Relaxed structures from a DFT study of PhSH adsorbed on bare β-Mo2N(001)

They can include metastable forms and reference structures, such as a clean host or a free molecule. Learned potentials proposed many of the starting structures, and made any amorphous part.

A slab (C6H6Mo64N32S), relaxed in vdW-DF2 with the first 48 atoms held:
109
Lattice="12.3616 0 0 0 12.3616 0 0 0 27.7803" pbc="T T F"
Mo 3.091 0 5.144
Mo 9.271 0 5.144
Mo 0 3.091 5.144
Mo 6.181 3.091 5.144
Mo 3.091 6.181 5.144
Mo 9.271 6.181 5.144
Mo 0 9.271 5.144
Mo 6.181 9.271 5.144
N 4.635 1.545 5.259
N 10.817 1.545 5.259
N 1.545 4.635 5.259
N 7.726 4.635 5.259
N 4.635 7.726 5.259
N 10.817 7.726 5.259
N 1.545 10.817 5.259
N 7.726 10.817 5.259
Mo 0 0 5.372
Mo 6.181 0 5.372
Mo 3.091 3.091 5.372
Mo 9.271 3.091 5.372
Mo 0 6.181 5.372
Mo 6.181 6.181 5.372
Mo 3.091 9.271 5.372
Mo 9.271 9.271 5.372
Mo 1.545 1.545 7.177
Mo 7.726 1.545 7.177
Mo 4.635 4.635 7.177
Mo 10.817 4.635 7.177
Mo 1.545 7.726 7.177
Mo 7.726 7.726 7.177
Mo 4.635 10.817 7.177
Mo 10.817 10.817 7.177
N 3.091 0 7.29
N 9.271 0 7.29
N 0 3.091 7.29
N 6.181 3.091 7.29
N 3.091 6.181 7.29
N 9.271 6.181 7.29
N 0 9.271 7.29
N 6.181 9.271 7.29
Mo 4.635 1.545 7.404
Mo 10.817 1.545 7.404
Mo 1.545 4.635 7.404
Mo 7.726 4.635 7.404
Mo 4.635 7.726 7.404
Mo 10.817 7.726 7.404
Mo 1.545 10.817 7.404
Mo 7.726 10.817 7.404
Mo 9.28 9.267 9.153
N 7.728 7.729 9.307
N 10.812 10.809 9.35
Mo 6.161 0.019 9.45
N 1.531 1.538 9.378
N 7.722 1.544 9.354
N 10.824 4.635 9.36
N 4.636 4.652 9.375
N 1.548 7.725 9.368
N 4.627 10.813 9.352
Mo 3.084 3.096 9.458
Mo 9.28 3.083 9.456
Mo 0.021 6.168 9.466
Mo 6.187 6.215 9.49
Mo 3.099 9.248 9.486
Mo 12.331 12.335 9.507
Mo 3.077 0 9.614
Mo 9.291 0.02 9.609
Mo 0.008 3.097 9.625
Mo 6.188 3.102 9.613
Mo 3.087 6.181 9.636
Mo 9.27 6.179 9.601
Mo 0.012 9.293 9.627
Mo 6.155 9.253 9.594
N 9.261 9.269 11.202
Mo 4.627 1.56 11.325
Mo 10.808 1.566 11.327
Mo 1.556 4.633 11.338
Mo 7.741 4.596 11.31
Mo 10.742 7.761 11.35
Mo 1.562 10.814 11.339
Mo 7.743 10.767 11.292
Mo 1.552 1.542 11.425
Mo 7.707 1.552 11.397
Mo 4.624 4.598 11.422
Mo 10.823 4.648 11.403
Mo 1.509 7.71 11.416
Mo 7.66 7.657 11.406
Mo 4.693 7.788 11.412
Mo 4.631 10.868 11.391
Mo 10.858 10.879 11.46
N 6.159 0.037 11.681
N 3.076 3.082 11.719
N 9.281 3.083 11.703
N 6.159 6.083 11.699
N 0.01 6.153 11.714
N 3.071 9.286 11.694
N 0.032 0.043 11.759
C 8.053 10.304 13.524
C 10.085 8.156 13.614
C 7.659 8.868 13.613
C 8.63 7.842 13.688
C 10.45 9.568 13.813
C 9.49 10.585 13.769
H 8.348 6.86 14.05
S 5.866 8.568 13.969
H 7.375 10.984 14.039
H 10.719 7.441 14.138
H 9.743 11.568 14.148
H 11.44 9.788 14.196
H 6.037 7.463 14.743

A slab (C6H6Mo64N32S), relaxed in rev-vdW-DF2 with the first 48 atoms held:
109
Lattice="12.0456 0 0 0 12.0456 0 0 0 27.0702" pbc="T T F"
Mo 3.012 0 5.013
Mo 9.034 0 5.013
Mo 0 3.012 5.013
Mo 6.023 3.012 5.013
Mo 3.012 6.023 5.013
Mo 9.034 6.023 5.013
Mo 0 9.034 5.013
Mo 6.023 9.034 5.013
N 4.517 1.506 5.124
N 10.54 1.506 5.124
N 1.506 4.517 5.124
N 7.529 4.517 5.124
N 4.517 7.529 5.124
N 10.54 7.529 5.124
N 1.506 10.54 5.124
N 7.529 10.54 5.124
Mo 0 0 5.235
Mo 6.023 0 5.235
Mo 3.012 3.012 5.235
Mo 9.034 3.012 5.235
Mo 0 6.023 5.235
Mo 6.023 6.023 5.235
Mo 3.012 9.034 5.235
Mo 9.034 9.034 5.235
Mo 1.506 1.506 6.993
Mo 7.529 1.506 6.993
Mo 4.517 4.517 6.993
Mo 10.54 4.517 6.993
Mo 1.506 7.529 6.993
Mo 7.529 7.529 6.993
Mo 4.517 10.54 6.993
Mo 10.54 10.54 6.993
N 3.012 0 7.103
N 9.034 0 7.103
N 0 3.012 7.103
N 6.023 3.012 7.103
N 3.012 6.023 7.103
N 9.034 6.023 7.103
N 0 9.034 7.103
N 6.023 9.034 7.103
Mo 4.517 1.506 7.215
Mo 10.54 1.506 7.215
Mo 1.506 4.517 7.215
Mo 7.529 4.517 7.215
Mo 4.517 7.529 7.215
Mo 10.54 7.529 7.215
Mo 1.506 10.54 7.215
Mo 7.529 10.54 7.215
Mo 6.006 0.013 8.921
N 1.506 1.512 9.102
N 7.521 1.515 9.052
N 4.514 4.512 9.112
N 10.541 4.511 9.111
N 1.519 7.532 9.115
N 7.532 7.529 9.101
N 4.515 10.547 9.095
N 10.55 10.548 9.107
Mo 12.042 0.007 9.208
Mo 3.001 3.013 9.22
Mo 9.027 2.993 9.23
Mo 0.011 6.02 9.199
Mo 6.017 6.025 9.21
Mo 9.075 9.02 9.216
Mo 3.036 9.052 9.246
Mo 9.058 0.032 9.28
Mo 0.039 3.046 9.324
Mo 6.023 2.998 9.326
Mo 3.007 6.012 9.334
Mo 9.028 6.015 9.323
Mo 5.998 9.011 9.316
Mo 0.004 9.053 9.295
Mo 2.996 12.025 9.324
N 6.03 12.043 10.915
Mo 1.503 4.514 11.034
Mo 7.521 4.537 11.002
Mo 4.518 7.504 11.015
Mo 10.54 7.517 11.05
Mo 1.506 10.547 11.047
Mo 7.496 10.551 10.952
Mo 10.471 1.431 11.088
Mo 1.561 1.541 11.096
Mo 4.587 1.461 11.068
Mo 7.634 1.518 11.109
Mo 4.519 4.51 11.101
Mo 10.538 4.533 11.102
Mo 7.52 7.482 11.088
Mo 1.462 7.571 11.109
Mo 4.475 10.51 11.157
Mo 10.417 10.578 11.158
N 0.052 0.004 11.318
N 3.024 3.038 11.419
N 9.046 3.084 11.399
N 0.01 6.003 11.387
N 6.008 6.014 11.412
N 3.015 8.995 11.436
N 9.009 8.966 11.359
H 12.003 9.005 11.365
C 7.75 0.038 13.086
S 9.58 0.071 13.068
C 7.13 10.759 13.11
C 6.941 1.227 13.236
C 5.454 1.116 13.251
C 5.662 10.668 13.287
C 4.868 11.841 13.378
H 7.73 9.969 13.577
H 7.394 2.094 13.73
H 4.937 1.919 13.789
H 5.279 9.755 13.751
H 3.859 11.765 13.788

A slab (C6H6Mo64N32S), relaxed in vdW-DF2 with the first 48 atoms held:
109
Lattice="12.3616 0 0 0 12.3616 0 0 0 27.7803" pbc="T T F"
Mo 3.091 0 5.144
Mo 9.271 0 5.144
Mo 0 3.091 5.144
Mo 6.181 3.091 5.144
Mo 3.091 6.181 5.144
Mo 9.271 6.181 5.144
Mo 0 9.271 5.144
Mo 6.181 9.271 5.144
N 4.635 1.545 5.259
N 10.817 1.545 5.259
N 1.545 4.635 5.259
N 7.726 4.635 5.259
N 4.635 7.726 5.259
N 10.817 7.726 5.259
N 1.545 10.817 5.259
N 7.726 10.817 5.259
Mo 0 0 5.372
Mo 6.181 0 5.372
Mo 3.091 3.091 5.372
Mo 9.271 3.091 5.372
Mo 0 6.181 5.372
Mo 6.181 6.181 5.372
Mo 3.091 9.271 5.372
Mo 9.271 9.271 5.372
Mo 1.545 1.545 7.177
Mo 7.726 1.545 7.177
Mo 4.635 4.635 7.177
Mo 10.817 4.635 7.177
Mo 1.545 7.726 7.177
Mo 7.726 7.726 7.177
Mo 4.635 10.817 7.177
Mo 10.817 10.817 7.177
N 3.091 0 7.29
N 9.271 0 7.29
N 0 3.091 7.29
N 6.181 3.091 7.29
N 3.091 6.181 7.29
N 9.271 6.181 7.29
N 0 9.271 7.29
N 6.181 9.271 7.29
Mo 4.635 1.545 7.404
Mo 10.817 1.545 7.404
Mo 1.545 4.635 7.404
Mo 7.726 4.635 7.404
Mo 4.635 7.726 7.404
Mo 10.817 7.726 7.404
Mo 1.545 10.817 7.404
Mo 7.726 10.817 7.404
Mo 0.006 0.007 9.347
N 7.723 1.549 9.32
N 1.535 1.553 9.343
N 4.645 10.816 9.34
N 10.817 10.824 9.337
Mo 6.18 0 9.382
N 4.631 4.629 9.371
N 10.808 4.629 9.364
N 1.558 7.724 9.361
N 7.735 7.74 9.37
Mo 3.071 3.089 9.472
Mo 9.254 3.074 9.483
Mo 0.004 6.179 9.453
Mo 6.178 6.183 9.457
Mo 3.115 9.268 9.46
Mo 9.298 9.295 9.505
Mo 3.096 0.008 9.597
Mo 9.27 0.017 9.61
Mo 0.035 3.133 9.608
Mo 6.195 3.091 9.617
Mo 3.092 6.177 9.619
Mo 9.265 6.177 9.614
Mo 6.174 9.257 9.615
Mo 12.344 9.27 9.563
Mo 4.631 1.537 11.301
Mo 10.792 1.45 11.342
Mo 1.541 4.639 11.326
Mo 7.728 4.656 11.322
Mo 4.638 7.717 11.316
Mo 1.573 10.837 11.307
Mo 1.662 1.613 11.4
Mo 7.776 1.572 11.433
Mo 4.661 4.626 11.416
Mo 10.82 4.658 11.409
Mo 7.697 7.672 11.413
Mo 10.81 7.706 11.355
Mo 1.496 7.769 11.407
Mo 4.545 10.779 11.392
Mo 7.702 10.842 11.351
Mo 10.729 10.798 11.448
N 0.09 0 11.453
N 6.139 0.011 11.507
N 3.131 3.142 11.742
N 9.287 3.144 11.681
N 0.011 6.16 11.695
N 6.164 6.171 11.72
N 3.093 9.225 11.713
N 9.221 9.196 11.702
H 12.289 9.255 11.665
S 10.394 12.348 13.52
C 8.627 0.028 13.827
H 8.438 10.23 14.002
C 7.901 11.171 14.011
C 7.965 1.265 14.069
H 8.542 2.181 14.085
C 6.621 1.272 14.502
C 6.569 11.214 14.476
C 5.924 0.074 14.71
H 6.147 2.222 14.717
H 6.056 10.281 14.679
H 4.903 0.094 15.066
